Relaxed surfaces of CoLiPd8Zr8Pb8 (P-42m)

Miller indices refer to the conventional cell with roughly a = 6.5 Å, c = 13.0 Å. A slab's termination, or an adsorbate's site, needn't be the most stable one. Unless it was free, the lattice is the bulk crystal's, which may come from another functional.

A (001) slab (2 Co, 2 Li, 16 Pb, 16 Pd and 16 Zr atoms), relaxed in r2SCAN with the first 24 atoms held:
52
Lattice="9.1498 0 0 0 9.1498 0 0 0 26.4276" pbc="T T F"
Pd 2.287 2.287 10.718
Pd 6.862 2.287 10.718
Pd 2.287 6.862 10.718
Pd 6.862 6.862 10.718
Pb 2.299 0 12.317
Pb 6.851 0 12.317
Zr 0 2.287 12.315
Zr 4.575 2.288 12.315
Pb 2.276 4.575 12.317
Pb 6.874 4.575 12.317
Zr 0 6.863 12.315
Zr 4.575 6.862 12.315
Pd 0 0 13.899
Pd 4.575 0 13.935
Pd 0 4.575 13.935
Pd 4.575 4.575 13.899
Zr 2.224 0 15.532
Zr 6.926 0 15.532
Pb 0 2.297 15.541
Pb 4.575 2.277 15.541
Zr 2.351 4.575 15.532
Zr 6.799 4.575 15.532
Pb 0 6.852 15.541
Pb 4.575 6.872 15.541
Pd 0 0 7.648
Pd 4.575 4.575 7.648
Pd 4.575 0 7.653
Pd 0 4.575 7.653
Pb 0 2.286 9.034
Pb 4.575 2.288 9.034
Pb 0 6.863 9.034
Pb 4.575 6.861 9.034
Zr 2.287 0 9.157
Zr 6.863 0 9.157
Zr 2.288 4.575 9.157
Zr 6.861 4.575 9.157
Co 0 0 17.121
Co 4.575 4.575 17.121
Pd 2.287 2.287 17.226
Pd 6.862 2.287 17.226
Pd 2.287 6.862 17.226
Pd 6.862 6.862 17.226
Li 4.575 0 17.365
Li 0 4.575 17.365
Zr 0 1.867 18.783
Zr 4.575 2.708 18.783
Zr 4.575 6.442 18.783
Zr 0 7.283 18.783
Pb 2.442 0 19.132
Pb 6.708 0 19.132
Pb 2.133 4.575 19.132
Pb 7.017 4.575 19.132

A (001) slab (2 Co, 2 Li, 16 Pb, 16 Pd and 16 Zr atoms), relaxed in r2SCAN with the first 20 atoms held:
52
Lattice="9.1498 0 0 0 9.1498 0 0 0 28.0609" pbc="T T F"
Pb 2.299 0 12.317
Pb 6.851 0 12.317
Zr 0 2.287 12.315
Zr 4.575 2.288 12.315
Pb 2.276 4.575 12.317
Pb 6.874 4.575 12.317
Zr 0 6.863 12.315
Zr 4.575 6.862 12.315
Pd 0 0 13.899
Pd 4.575 0 13.935
Pd 0 4.575 13.935
Pd 4.575 4.575 13.899
Zr 2.224 0 15.532
Zr 6.926 0 15.532
Pb 0 2.297 15.541
Pb 4.575 2.277 15.541
Zr 2.351 4.575 15.532
Zr 6.799 4.575 15.532
Pb 0 6.852 15.541
Pb 4.575 6.872 15.541
Pd 4.575 0 7.802
Pd 0 4.575 7.802
Pb 0 2.066 8.939
Pb 4.575 2.509 8.939
Pb 4.575 6.64 8.939
Pb 0 7.084 8.939
Zr 2.331 0 9.22
Zr 6.819 0 9.22
Zr 2.244 4.575 9.22
Zr 6.906 4.575 9.22
Pd 2.287 2.287 10.736
Pd 6.862 2.287 10.736
Pd 2.287 6.862 10.736
Pd 6.862 6.862 10.736
Co 0 0 17.031
Co 4.575 4.575 17.031
Pd 2.287 2.287 17.235
Pd 6.862 2.287 17.235
Pd 2.287 6.862 17.235
Pd 6.862 6.862 17.235
Li 4.575 0 17.326
Li 0 4.575 17.326
Zr 0 1.808 18.756
Zr 4.575 2.767 18.756
Zr 4.575 6.383 18.756
Zr 0 7.342 18.756
Pb 2.576 0 19.21
Pb 6.574 0 19.21
Pb 1.999 4.575 19.21
Pb 7.151 4.575 19.21
Pd 0 0 20.631
Pd 4.575 4.575 20.631
